Relaxed structures from a DFT study of these cases:
- a 2-atom W cluster on α-cristobalite SiO2(101) with 4.9 Si-CH3 per nm²
- a single W adatom on α-cristobalite SiO2(101) with 4.9 Si-CH3 per nm²
- a 3-atom W cluster on α-cristobalite SiO2(101) with 4.9 Si-CH3 per nm²
- a 4-atom W cluster on α-cristobalite SiO2(101) with 4.9 Si-CH3 per nm²
- a 5-atom W cluster on α-cristobalite SiO2(101) with 4.9 Si-CH3 per nm²
- a 6-atom W cluster on α-cristobalite SiO2(101) with 4.9 Si-CH3 per nm²

They can include metastable forms and reference structures, such as a clean host or a free molecule. Learned potentials proposed many of the starting structures, and made any amorphous part.

A slab (C8H32O56Si32W, net moment 6 μB), relaxed in r2SCAN+rVV10 with the first 40 atoms held:
129
Lattice="12.8567 0 0 -2.0524 12.6918 0 0 0 27.8" pbc="T T F"
H 7.08 2.814 2
H 3.353 5.987 2
H -0.375 9.16 2
H 8.755 12.333 2
H 1.73 0.184 2.474
H 10.859 3.357 2.474
H 7.132 6.53 2.474
H 3.405 9.703 2.474
O 5.86 1.102 3.332
O 2.133 4.275 3.332
O 11.262 7.448 3.332
O 7.535 10.621 3.332
Si 6.589 2.542 3.355
Si 2.862 5.715 3.355
Si -0.866 8.888 3.355
Si 8.264 12.061 3.355
Si 2.254 0.294 3.843
O 9.266 0.518 3.774
Si 11.383 3.467 3.843
O 5.539 3.691 3.774
Si 7.656 6.64 3.843
O 1.812 6.864 3.774
Si 3.929 9.813 3.843
O 10.942 10.037 3.774
O 0 2.816 3.898
O 9.129 5.989 3.898
O 5.402 9.162 3.898
O 1.675 12.335 3.898
Si 5.232 0.017 4.345
O 2.383 1.84 4.29
Si 1.505 3.19 4.345
O 11.512 5.013 4.29
Si 10.634 6.363 4.345
O 7.785 8.186 4.29
Si 6.907 9.536 4.345
O 4.058 11.359 4.29
O 7.806 2.577 4.414
O 4.078 5.75 4.414
O 0.351 8.923 4.414
O 9.48 12.096 4.414
Si 9.103 1.719 4.843
Si 5.375 4.892 4.842
Si 1.649 8.066 4.844
Si 10.777 11.239 4.841
O 10.409 2.672 4.867
O 6.681 5.846 4.867
O 2.954 9.019 4.868
O -0.774 12.191 4.867
O 5.273 0.64 5.84
O 1.554 3.804 5.841
O 10.676 6.98 5.841
O 6.955 10.156 5.841
O 8.888 1.12 6.324
O 5.159 4.289 6.319
O 1.444 7.474 6.331
O 10.56 10.634 6.319
Si 4.747 0.361 7.341
Si 1.024 3.534 7.341
Si 10.147 6.707 7.341
O 5.673 8.447 7.346
Si 6.423 9.877 7.339
O 0.266 2.111 7.374
O 9.406 5.274 7.37
O 1.95 11.62 7.353
O 11.009 0.586 7.812
Si 9.545 1.265 7.791
O 3.708 1.516 7.783
O 7.285 3.756 7.805
Si 5.821 4.437 7.784
O -0.008 4.705 7.754
O 3.557 6.945 7.847
Si 2.095 7.625 7.801
O 9.111 7.865 7.774
O -0.174 10.106 7.808
Si -1.639 10.788 7.784
O 5.384 11.034 7.773
O 9.7 2.816 8.231
O 5.978 5.989 8.213
O -1.479 12.341 8.213
Si 12.496 0.974 8.346
Si 8.77 4.145 8.346
Si 5.061 7.324 8.343
O 2.235 9.173 8.253
Si 1.307 10.509 8.345
O 5.963 0.393 8.41
O 2.237 3.571 8.414
O 11.366 6.748 8.409
O 7.631 9.904 8.418
O 8.581 0.51 8.842
O 4.857 3.689 8.839
Si -0.184 5.889 8.85
O 10.252 10.041 8.838
Si 3.553 2.723 8.862
O 1.122 6.865 8.852
Si 8.955 9.066 8.86
Si 5.224 12.235 8.858
C 12.408 1.522 10.105
C 8.668 4.714 10.098
C 5.026 7.904 10.093
C 1.196 11.123 10.079
H 0.437 11.906 10.138
H 11.588 2.231 10.23
H 7.859 5.439 10.201
H 4.235 8.652 10.217
H 0.467 2.007 10.445
H 9.587 5.188 10.446
H 5.963 8.364 10.409
H 2.135 11.532 10.453
C 3.382 2.117 10.592
H 11.692 4.482 10.618
C -0.374 5.229 10.558
C 8.807 8.438 10.584
C 5.044 11.607 10.579
H 2.567 1.405 10.712
H 8.025 7.689 10.697
H 4.23 10.89 10.683
H 12.212 0.666 10.755
H 8.447 3.871 10.757
H 4.809 7.071 10.768
H 0.887 10.313 10.753
H 4.306 1.624 10.901
H 0.557 4.757 10.883
H 9.754 7.982 10.884
H 5.967 11.112 10.89
H 3.208 2.955 11.271
H -0.608 6.031 11.266
H 8.6 9.258 11.275
H 4.86 12.433 11.27
W 1.848 7.839 11.589

A slab (C8H32O56Si32W, net moment 6 μB), relaxed in r2SCAN+rVV10 with the first 40 atoms held:
129
Lattice="12.8567 0 0 -2.0524 12.6918 0 0 0 27.8" pbc="T T F"
H 7.08 2.814 2
H 3.353 5.987 2
H -0.375 9.16 2
H 8.755 12.333 2
H 1.73 0.184 2.474
H 10.859 3.357 2.474
H 7.132 6.53 2.474
H 3.405 9.703 2.474
O 5.86 1.102 3.332
O 2.133 4.275 3.332
O 11.262 7.448 3.332
O 7.535 10.621 3.332
Si 6.589 2.542 3.355
Si 2.862 5.715 3.355
Si -0.866 8.888 3.355
Si 8.264 12.061 3.355
Si 2.254 0.294 3.843
O 9.266 0.518 3.774
Si 11.383 3.467 3.843
O 5.539 3.691 3.774
Si 7.656 6.64 3.843
O 1.812 6.864 3.774
Si 3.929 9.813 3.843
O 10.942 10.037 3.774
O 0 2.816 3.898
O 9.129 5.989 3.898
O 5.402 9.162 3.898
O 1.675 12.335 3.898
Si 5.232 0.017 4.345
O 2.383 1.84 4.29
Si 1.505 3.19 4.345
O 11.512 5.013 4.29
Si 10.634 6.363 4.345
O 7.785 8.186 4.29
Si 6.907 9.536 4.345
O 4.058 11.359 4.29
O 7.806 2.577 4.414
O 4.078 5.75 4.414
O 0.351 8.923 4.414
O 9.48 12.096 4.414
Si 9.104 1.719 4.845
Si 5.375 4.893 4.842
Si 1.648 8.066 4.843
Si 10.777 11.239 4.842
O 10.409 2.673 4.868
O 6.681 5.846 4.867
O 2.954 9.019 4.867
O -0.773 12.191 4.868
O 5.269 0.637 5.84
O 1.553 3.823 5.835
O 10.678 6.973 5.843
O 6.954 10.151 5.843
O 8.903 1.119 6.331
O 5.16 4.292 6.322
O 1.436 7.471 6.325
O 10.556 10.645 6.324
Si 4.736 0.372 7.339
O 0.253 2.113 7.314
Si 1.007 3.543 7.327
Si 10.14 6.714 7.341
Si 6.416 9.886 7.341
O 9.377 5.292 7.383
O 5.66 8.462 7.373
O 1.941 11.632 7.379
O 9.114 7.892 7.746
Si 9.543 1.278 7.805
O 3.699 1.533 7.763
O 7.269 3.76 7.829
Si 5.808 4.448 7.792
O -0.03 4.7 7.766
O 3.548 6.942 7.83
Si 2.084 7.622 7.796
O -0.182 10.114 7.814
Si -1.643 10.8 7.79
O 5.385 11.058 7.755
O 11.009 0.601 7.868
O 9.69 2.83 8.236
O 5.969 6 8.221
O 2.234 9.174 8.236
O -1.481 12.354 8.219
Si 12.515 1.003 8.338
O 5.959 0.421 8.401
O 2.21 3.563 8.413
Si 8.754 4.157 8.361
O 11.352 6.747 8.416
Si 5.039 7.328 8.354
O 7.626 9.919 8.421
Si 1.303 10.502 8.354
O 4.83 3.707 8.841
O 1.114 6.867 8.842
O 10.243 10.057 8.846
Si 5.207 12.248 8.847
O 8.573 0.518 8.855
Si 3.535 2.728 8.854
Si -0.188 5.898 8.855
Si 8.95 9.072 8.853
C 12.526 1.642 10.072
C 8.667 4.705 10.119
C 4.966 7.888 10.11
C 1.191 11.07 10.106
H 7.85 5.417 10.245
H 4.156 8.609 10.235
H 0.36 11.772 10.209
H 11.62 2.219 10.267
H 0.524 2.291 10.268
H 5.889 8.364 10.443
H 9.585 5.186 10.459
H 2.094 11.572 10.453
C 3.371 2.091 10.573
C -0.363 5.272 10.577
H 7.992 7.657 10.637
C 8.793 8.392 10.556
H 4.143 10.899 10.612
C 4.983 11.592 10.552
H 2.569 1.361 10.677
H 11.7 4.533 10.676
H 12.563 0.817 10.797
H 8.469 3.849 10.769
H 4.763 7.039 10.767
H 9.729 7.908 10.843
H 0.994 10.223 10.767
H 4.305 1.611 10.876
H 0.572 4.806 10.897
H 5.88 11.046 10.873
W 8.411 11.951 11.237
H 3.179 2.911 11.269
H -0.575 6.096 11.262
H 8.595 9.19 11.283
H 4.815 12.399 11.268

A slab (C8H32O56Si32W, net moment 6 μB), relaxed in r2SCAN+rVV10 with the first 40 atoms held:
129
Lattice="12.8567 0 0 -2.0524 12.6918 0 0 0 27.8" pbc="T T F"
H 7.08 2.814 2
H 3.353 5.987 2
H -0.375 9.16 2
H 8.755 12.333 2
H 1.73 0.184 2.474
H 10.859 3.357 2.474
H 7.132 6.53 2.474
H 3.405 9.703 2.474
O 5.86 1.102 3.332
O 2.133 4.275 3.332
O 11.262 7.448 3.332
O 7.535 10.621 3.332
Si 6.589 2.542 3.355
Si 2.862 5.715 3.355
Si -0.866 8.888 3.355
Si 8.264 12.061 3.355
Si 2.254 0.294 3.843
O 9.266 0.518 3.774
Si 11.383 3.467 3.843
O 5.539 3.691 3.774
Si 7.656 6.64 3.843
O 1.812 6.864 3.774
Si 3.929 9.813 3.843
O 10.942 10.037 3.774
O 0 2.816 3.898
O 9.129 5.989 3.898
O 5.402 9.162 3.898
O 1.675 12.335 3.898
Si 5.232 0.017 4.345
O 2.383 1.84 4.29
Si 1.505 3.19 4.345
O 11.512 5.013 4.29
Si 10.634 6.363 4.345
O 7.785 8.186 4.29
Si 6.907 9.536 4.345
O 4.058 11.359 4.29
O 7.806 2.577 4.414
O 4.078 5.75 4.414
O 0.351 8.923 4.414
O 9.48 12.096 4.414
Si 9.103 1.72 4.842
Si 5.375 4.893 4.843
Si 1.648 8.065 4.841
Si 10.778 11.239 4.844
O 10.409 2.672 4.867
O 6.681 5.846 4.867
O 2.954 9.018 4.867
O -0.773 12.192 4.868
O 5.28 0.638 5.84
O 1.546 3.812 5.84
O 10.683 6.977 5.841
O 6.948 10.153 5.842
O 8.887 1.116 6.319
O 5.161 4.295 6.324
O 1.431 7.463 6.319
O 10.574 10.647 6.332
Si 4.743 0.364 7.337
Si 1.015 3.541 7.341
Si 10.15 6.713 7.341
Si 6.416 9.886 7.341
O 1.935 11.629 7.345
O 0.263 2.112 7.358
O 9.388 5.293 7.377
O 5.671 8.456 7.376
O 9.121 7.89 7.748
O 11.003 0.589 7.818
Si 9.54 1.274 7.787
O 3.707 1.524 7.767
O 7.278 3.762 7.818
Si 5.814 4.443 7.793
O -0.018 4.703 7.776
O 3.554 6.932 7.809
Si 2.091 7.616 7.784
Si -1.635 10.804 7.802
O 5.383 11.05 7.767
O -0.174 10.121 7.855
O 9.702 2.828 8.209
O 5.971 5.995 8.229
O 2.251 9.17 8.207
O -1.493 12.354 8.247
Si 12.486 0.995 8.349
Si 8.766 4.151 8.348
Si 5.038 7.322 8.35
Si 1.332 10.503 8.344
O 5.949 0.389 8.42
O 2.229 3.57 8.412
O 11.36 6.75 8.416
O 7.634 9.927 8.41
O 8.569 0.534 8.84
O 4.847 3.692 8.843
O 1.124 6.875 8.841
Si 8.942 9.069 8.848
Si 3.545 2.721 8.856
Si -0.177 5.904 8.86
O 10.246 10.048 8.854
Si 5.223 12.245 8.858
C 12.384 1.599 10.088
C 8.683 4.694 10.109
C 4.937 7.885 10.104
C 1.308 11.082 10.094
H 11.581 2.334 10.172
H 7.873 5.413 10.238
H 4.115 8.595 10.214
H 0.504 11.813 10.23
H 0.449 2.064 10.436
H 5.848 8.373 10.449
H 2.239 11.562 10.396
H 9.605 5.165 10.451
C 3.366 2.088 10.575
C -0.346 5.287 10.586
H 7.949 7.664 10.608
C 8.751 8.401 10.552
C 5.076 11.608 10.579
H 2.545 1.378 10.679
H 11.71 4.557 10.696
H 4.302 10.85 10.686
H 12.146 0.77 10.767
H 8.476 3.838 10.755
H 4.734 7.035 10.76
H 1.118 10.245 10.773
H 4.285 1.584 10.881
H 0.586 4.811 10.899
H 9.676 7.913 10.871
H 6.027 11.162 10.88
H 3.191 2.912 11.27
H -0.543 6.116 11.269
H 8.53 9.2 11.267
H 4.857 12.422 11.274
W 10.994 10.977 11.594

A slab (C8H32O56Si32W), relaxed in r2SCAN+rVV10 with the first 40 atoms held:
129
Lattice="12.8567 0 0 -2.0524 12.6918 0 0 0 27.8" pbc="T T F"
H 7.08 2.814 2
H 3.353 5.987 2
H -0.375 9.16 2
H 8.755 12.333 2
H 1.73 0.184 2.474
H 10.859 3.357 2.474
H 7.132 6.53 2.474
H 3.405 9.703 2.474
O 5.86 1.102 3.332
O 2.133 4.275 3.332
O 11.262 7.448 3.332
O 7.535 10.621 3.332
Si 6.589 2.542 3.355
Si 2.862 5.715 3.355
Si -0.866 8.888 3.355
Si 8.264 12.061 3.355
Si 2.254 0.294 3.843
O 9.266 0.518 3.774
Si 11.383 3.467 3.843
O 5.539 3.691 3.774
Si 7.656 6.64 3.843
O 1.812 6.864 3.774
Si 3.929 9.813 3.843
O 10.942 10.037 3.774
O 0 2.816 3.898
O 9.129 5.989 3.898
O 5.402 9.162 3.898
O 1.675 12.335 3.898
Si 5.232 0.017 4.345
O 2.383 1.84 4.29
Si 1.505 3.19 4.345
O 11.512 5.013 4.29
Si 10.634 6.363 4.345
O 7.785 8.186 4.29
Si 6.907 9.536 4.345
O 4.058 11.359 4.29
O 7.806 2.577 4.414
O 4.078 5.75 4.414
O 0.351 8.923 4.414
O 9.48 12.096 4.414
Si 9.103 1.72 4.843
Si 5.375 4.893 4.842
Si 1.648 8.066 4.843
Si 10.778 11.239 4.84
O 10.409 2.672 4.865
O 6.68 5.845 4.865
O 2.954 9.018 4.865
O -0.775 12.192 4.866
O 5.275 0.632 5.841
O 1.555 3.806 5.839
O 10.677 6.987 5.839
O 6.949 10.15 5.842
O 8.899 1.121 6.325
O 5.157 4.297 6.322
O 1.435 7.473 6.327
O 10.564 10.639 6.32
Si 4.743 0.372 7.342
Si 1.031 3.548 7.341
Si 10.137 6.716 7.335
Si 6.414 9.889 7.342
O 0.282 2.117 7.376
O 9.384 5.292 7.35
O 5.652 8.467 7.375
O 1.939 11.636 7.377
O -0.01 4.715 7.74
O 11.014 0.61 7.821
Si 9.546 1.289 7.795
O 3.71 1.54 7.759
O 7.276 3.771 7.81
Si 5.812 4.45 7.789
O 3.542 6.94 7.834
Si 2.081 7.625 7.798
O 9.107 7.88 7.766
O -0.174 10.112 7.817
Si -1.639 10.788 7.787
O 5.389 11.062 7.762
O 9.696 2.842 8.211
O 5.964 6.004 8.219
O 2.238 9.176 8.234
O -1.482 12.344 8.211
Si 12.507 0.978 8.329
Si 8.763 4.165 8.338
O 5.959 0.409 8.412
O 2.244 3.595 8.407
O 11.348 6.741 8.412
Si 5.034 7.331 8.352
O 7.628 9.92 8.415
Si 1.31 10.506 8.354
O 8.579 0.537 8.844
O 4.853 3.699 8.846
Si -0.187 5.898 8.836
O 1.104 6.879 8.848
O 10.249 10.044 8.838
Si 3.549 2.732 8.855
Si 8.946 9.077 8.855
Si 5.226 12.258 8.852
C 12.431 1.533 10.074
C 8.666 4.75 10.083
C 4.957 7.893 10.109
C 1.215 11.073 10.106
H 7.89 5.513 10.165
H 4.122 8.585 10.234
H 0.422 11.817 10.211
H 9.603 5.178 10.441
H 5.865 8.405 10.429
H 11.757 4.375 10.503
C -0.366 5.192 10.534
H 2.144 11.526 10.453
C 3.365 2.077 10.563
C 8.783 8.449 10.578
C 5.057 11.617 10.57
H 2.474 1.457 10.658
H 8.398 3.921 10.742
H 7.965 7.738 10.691
H 4.265 10.873 10.66
H 4.241 1.481 10.829
H 0.603 4.798 10.846
H 4.79 7.042 10.772
H 0.976 10.233 10.762
H 9.707 7.947 10.873
H 5.994 11.149 10.879
H 3.28 2.897 11.279
H -0.695 5.931 11.266
H 8.617 9.278 11.269
H 4.844 12.432 11.265
H 10.662 2.841 11.404
W 12.132 2.036 11.703
H 0.732 2.873 11.959
H 12.022 0.481 12.399

A slab (C8H32O56Si32W, net moment 6 μB), relaxed in PBEsol with the first 40 atoms held:
129
Lattice="12.8567 0 0 -2.0524 12.6918 0 0 0 27.8" pbc="T T F"
H 7.08 2.814 2
H 3.353 5.987 2
H -0.375 9.16 2
H 8.755 12.333 2
H 1.73 0.184 2.474
H 10.859 3.357 2.474
H 7.132 6.53 2.474
H 3.405 9.703 2.474
O 5.86 1.102 3.332
O 2.133 4.275 3.332
O 11.262 7.448 3.332
O 7.535 10.621 3.332
Si 6.589 2.542 3.355
Si 2.862 5.715 3.355
Si -0.866 8.888 3.355
Si 8.264 12.061 3.355
Si 2.254 0.294 3.843
O 9.266 0.518 3.774
Si 11.383 3.467 3.843
O 5.539 3.691 3.774
Si 7.656 6.64 3.843
O 1.812 6.864 3.774
Si 3.929 9.813 3.843
O 10.942 10.037 3.774
O 0 2.816 3.898
O 9.129 5.989 3.898
O 5.402 9.162 3.898
O 1.675 12.335 3.898
Si 5.232 0.017 4.345
O 2.383 1.84 4.29
Si 1.505 3.19 4.345
O 11.512 5.013 4.29
Si 10.634 6.363 4.345
O 7.785 8.186 4.29
Si 6.907 9.536 4.345
O 4.058 11.359 4.29
O 7.806 2.577 4.414
O 4.078 5.75 4.414
O 0.351 8.923 4.414
O 9.48 12.096 4.414
Si 9.106 1.719 4.856
O 10.414 2.674 4.883
Si 5.378 4.893 4.854
O 6.687 5.847 4.882
Si 1.652 8.065 4.855
O 2.96 9.021 4.882
Si 10.781 11.239 4.854
O -0.767 12.193 4.882
O 5.268 0.627 5.852
O 1.55 3.808 5.851
O 10.676 6.964 5.856
O 6.947 10.144 5.856
O 5.163 4.301 6.345
O 1.439 7.476 6.347
O 10.562 10.653 6.346
O 8.9 1.126 6.351
Si 4.744 0.366 7.363
O 0.252 2.102 7.36
Si 1.011 3.533 7.354
O 9.379 5.282 7.418
Si 10.145 6.706 7.365
O 5.662 8.45 7.407
Si 6.419 9.878 7.365
O 1.948 11.623 7.42
Si 9.546 1.279 7.832
O 3.701 1.53 7.786
Si 5.81 4.45 7.825
O -0.03 4.697 7.787
Si 2.088 7.621 7.827
O 9.114 7.889 7.771
O -0.174 10.105 7.847
Si -1.636 10.802 7.821
O 5.382 11.05 7.789
O 11.01 0.585 7.887
O 7.271 3.749 7.864
O 3.552 6.928 7.863
O 9.7 2.828 8.287
O 5.981 6 8.279
O 2.248 9.171 8.289
O -1.469 12.352 8.276
O 5.97 0.43 8.429
Si 12.509 0.997 8.395
O 2.213 3.564 8.449
Si 8.754 4.156 8.413
O 11.357 6.751 8.446
Si 5.038 7.328 8.409
O 7.634 9.923 8.448
Si 1.307 10.5 8.41
O 8.585 0.511 8.896
Si 3.539 2.719 8.892
O 4.834 3.706 8.882
Si -0.184 5.89 8.891
O 1.121 6.864 8.882
Si 8.955 9.063 8.892
O 10.254 10.05 8.885
Si 5.211 12.24 8.889
C 12.486 1.622 10.135
C 8.664 4.701 10.175
C 4.957 7.888 10.165
C 1.195 11.056 10.167
H 11.615 2.281 10.283
H 7.866 5.451 10.291
H 4.182 8.662 10.273
H 0.386 11.797 10.267
H 0.538 2.192 10.385
H 9.605 5.147 10.529
H 5.91 8.31 10.52
H 2.125 11.517 10.529
C 3.376 2.088 10.618
C -0.362 5.272 10.62
C 8.795 8.399 10.606
C 4.989 11.618 10.611
H 2.559 1.36 10.727
H 11.673 4.549 10.725
H 7.973 7.675 10.701
H 4.148 10.913 10.696
H 8.422 3.843 10.82
H 4.688 7.044 10.818
H 0.953 10.202 10.818
H 12.399 0.777 10.856
H 4.314 1.595 10.919
H 0.569 4.777 10.937
H 9.734 7.903 10.898
H 5.907 11.087 10.946
W 8.391 11.852 11.088
H 3.194 2.92 11.316
H -0.549 6.112 11.307
H 8.613 9.228 11.324
H 4.821 12.453 11.309

A slab (C8H32O56Si32W, net moment 6 μB), relaxed in rev-vdW-DF2 with the first 40 atoms held:
129
Lattice="12.8567 0 0 -2.0524 12.6918 0 0 0 27.8" pbc="T T F"
H 7.08 2.814 2
H 3.353 5.987 2
H -0.375 9.16 2
H 8.755 12.333 2
H 1.73 0.184 2.474
H 10.859 3.357 2.474
H 7.132 6.53 2.474
H 3.405 9.703 2.474
O 5.86 1.102 3.332
O 2.133 4.275 3.332
O 11.262 7.448 3.332
O 7.535 10.621 3.332
Si 6.589 2.542 3.355
Si 2.862 5.715 3.355
Si -0.866 8.888 3.355
Si 8.264 12.061 3.355
Si 2.254 0.294 3.843
O 9.266 0.518 3.774
Si 11.383 3.467 3.843
O 5.539 3.691 3.774
Si 7.656 6.64 3.843
O 1.812 6.864 3.774
Si 3.929 9.813 3.843
O 10.942 10.037 3.774
O 0 2.816 3.898
O 9.129 5.989 3.898
O 5.402 9.162 3.898
O 1.675 12.335 3.898
Si 5.232 0.017 4.345
O 2.383 1.84 4.29
Si 1.505 3.19 4.345
O 11.512 5.013 4.29
Si 10.634 6.363 4.345
O 7.785 8.186 4.29
Si 6.907 9.536 4.345
O 4.058 11.359 4.29
O 7.806 2.577 4.414
O 4.078 5.75 4.414
O 0.351 8.923 4.414
O 9.48 12.096 4.414
Si 9.105 1.715 4.863
O 10.416 2.674 4.892
Si 5.376 4.89 4.859
O 6.688 5.846 4.891
Si 1.649 8.062 4.86
O 2.961 9.02 4.891
Si 10.778 11.236 4.859
O -0.766 12.191 4.891
O 1.555 3.826 5.848
O 5.269 0.639 5.852
O 10.681 6.974 5.856
O 6.952 10.154 5.856
O 5.15 4.28 6.344
O 1.426 7.456 6.347
O 10.547 10.633 6.347
O 8.893 1.104 6.353
O 0.255 2.099 7.334
Si 1.003 3.541 7.348
Si 4.732 0.373 7.36
O 9.378 5.278 7.41
Si 10.136 6.712 7.361
O 5.659 8.449 7.395
Si 6.411 9.885 7.363
O 1.942 11.621 7.41
Si 9.552 1.256 7.832
O 3.677 1.533 7.78
O 7.277 3.718 7.842
Si 5.816 4.429 7.818
O -0.052 4.697 7.787
O 3.557 6.898 7.845
Si 2.093 7.602 7.822
O 9.092 7.891 7.76
O -0.173 10.072 7.827
Si -1.635 10.78 7.817
O 5.36 11.053 7.781
O 11.019 0.556 7.879
O 9.723 2.814 8.268
O 6.003 5.987 8.256
O 2.268 9.159 8.268
O -1.446 12.339 8.257
O 5.954 0.441 8.438
Si 12.523 0.983 8.37
Si 8.761 4.135 8.397
Si 5.046 7.309 8.389
Si 1.31 10.481 8.391
O 2.2 3.576 8.456
O 11.344 6.763 8.456
O 7.617 9.931 8.464
O 8.582 0.507 8.905
Si 3.528 2.722 8.895
O 4.836 3.7 8.888
Si -0.197 5.893 8.897
O 1.121 6.859 8.889
Si 8.942 9.064 8.891
O 10.25 10.046 8.893
Si 5.198 12.245 8.89
C 12.503 1.616 10.114
C 8.647 4.66 10.17
C 4.948 7.853 10.158
C 1.171 11.023 10.159
H 11.613 2.242 10.278
H 7.83 5.384 10.297
H 4.156 8.607 10.275
H 0.343 11.739 10.262
H 0.534 2.219 10.353
H 9.572 5.12 10.542
H 5.887 8.288 10.526
H 2.083 11.502 10.539
C 3.371 2.077 10.622
C -0.37 5.268 10.629
C 8.792 8.371 10.601
C 4.968 11.599 10.609
H 2.575 1.329 10.726
H 11.683 4.527 10.732
H 7.992 7.624 10.681
H 4.135 10.887 10.675
H 12.463 0.772 10.835
H 8.422 3.782 10.797
H 4.693 6.993 10.795
H 0.947 10.154 10.796
H 4.321 1.608 10.922
H 0.571 4.797 10.949
H 9.742 7.893 10.885
H 5.883 11.075 10.946
H 3.167 2.9 11.323
H -0.58 6.103 11.315
H 8.588 9.175 11.334
H 4.779 12.424 11.313
W 8.402 11.904 11.469

A slab (C8H32O56Si32W2), relaxed in r2SCAN+rVV10 with the first 40 atoms held:
130
Lattice="12.8567 0 0 -2.0524 12.6918 0 0 0 27.8" pbc="T T F"
H 7.08 2.814 2
H 3.353 5.987 2
H -0.375 9.16 2
H 8.755 12.333 2
H 1.73 0.184 2.474
H 10.859 3.357 2.474
H 7.132 6.53 2.474
H 3.405 9.703 2.474
O 5.86 1.102 3.332
O 2.133 4.275 3.332
O 11.262 7.448 3.332
O 7.535 10.621 3.332
Si 6.589 2.542 3.355
Si 2.862 5.715 3.355
Si -0.866 8.888 3.355
Si 8.264 12.061 3.355
Si 2.254 0.294 3.843
O 9.266 0.518 3.774
Si 11.383 3.467 3.843
O 5.539 3.691 3.774
Si 7.656 6.64 3.843
O 1.812 6.864 3.774
Si 3.929 9.813 3.843
O 10.942 10.037 3.774
O 0 2.816 3.898
O 9.129 5.989 3.898
O 5.402 9.162 3.898
O 1.675 12.335 3.898
Si 5.232 0.017 4.345
O 2.383 1.84 4.29
Si 1.505 3.19 4.345
O 11.512 5.013 4.29
Si 10.634 6.363 4.345
O 7.785 8.186 4.29
Si 6.907 9.536 4.345
O 4.058 11.359 4.29
O 7.806 2.577 4.414
O 4.078 5.75 4.414
O 0.351 8.923 4.414
O 9.48 12.096 4.414
Si 9.103 1.72 4.842
Si 5.375 4.893 4.84
Si 1.649 8.067 4.842
Si 10.778 11.239 4.841
O 10.408 2.672 4.864
O 6.68 5.846 4.864
O 2.955 9.018 4.863
O -0.775 12.192 4.864
O 5.273 0.635 5.84
O 1.545 3.803 5.842
O 10.674 6.972 5.844
O 6.955 10.16 5.839
O 8.89 1.119 6.321
O 5.163 4.293 6.319
O 1.442 7.474 6.324
O 10.567 10.637 6.319
Si 4.74 0.35 7.337
Si 1.017 3.522 7.342
Si 10.145 6.689 7.342
O 5.68 8.431 7.316
Si 6.423 9.866 7.331
O 1.939 11.614 7.344
O 0.268 2.094 7.361
O 9.399 5.258 7.361
O 11.007 0.581 7.815
Si 9.541 1.254 7.79
O 3.711 1.51 7.779
O 7.279 3.754 7.816
Si 5.815 4.428 7.788
O -0.019 4.681 7.775
O 3.55 6.941 7.825
Si 2.083 7.623 7.798
O 9.107 7.846 7.775
O -0.175 10.102 7.819
Si -1.638 10.781 7.788
O 5.375 11.007 7.78
O 9.686 2.802 8.238
O 5.967 5.983 8.223
O 2.24 9.171 8.237
O -1.49 12.331 8.226
Si 12.495 0.97 8.345
Si 8.767 4.138 8.348
Si 5.05 7.316 8.304
Si 1.31 10.504 8.35
O 5.96 0.375 8.403
O 2.233 3.556 8.409
O 11.357 6.722 8.414
O 7.625 9.883 8.414
O 8.576 0.486 8.831
O 4.848 3.681 8.836
O 1.114 6.858 8.832
O 10.245 10.026 8.829
Si 3.546 2.711 8.863
Si -0.179 5.883 8.856
Si 8.952 9.049 8.855
Si 5.217 12.219 8.853
C 4.99 7.948 10.045
C 12.408 1.544 10.096
C 8.681 4.716 10.097
H 4.199 8.718 10.053
C 1.224 11.113 10.085
H 11.592 2.261 10.204
H 7.872 5.441 10.204
H 0.347 11.752 10.21
H 0.469 2.029 10.429
H 9.603 5.193 10.43
H 5.929 8.391 10.377
H 2.101 11.695 10.373
C 3.376 2.096 10.587
C -0.344 5.262 10.582
C 8.793 8.428 10.582
C 5.03 11.595 10.578
H 2.584 1.354 10.691
H 11.732 4.509 10.693
H 4.708 7.116 10.709
H 8.002 7.687 10.691
H 4.176 10.918 10.676
H 12.205 0.702 10.762
H 8.469 3.878 10.764
H 1.146 10.273 10.783
H 4.311 1.632 10.908
H 0.602 4.819 10.905
H 9.731 7.959 10.887
H 5.931 11.057 10.88
H 3.164 2.923 11.269
H -0.572 6.09 11.261
H 8.593 9.251 11.271
H 4.882 12.421 11.277
W 3.53 8.534 12.354
W 1.601 7.738 12.668
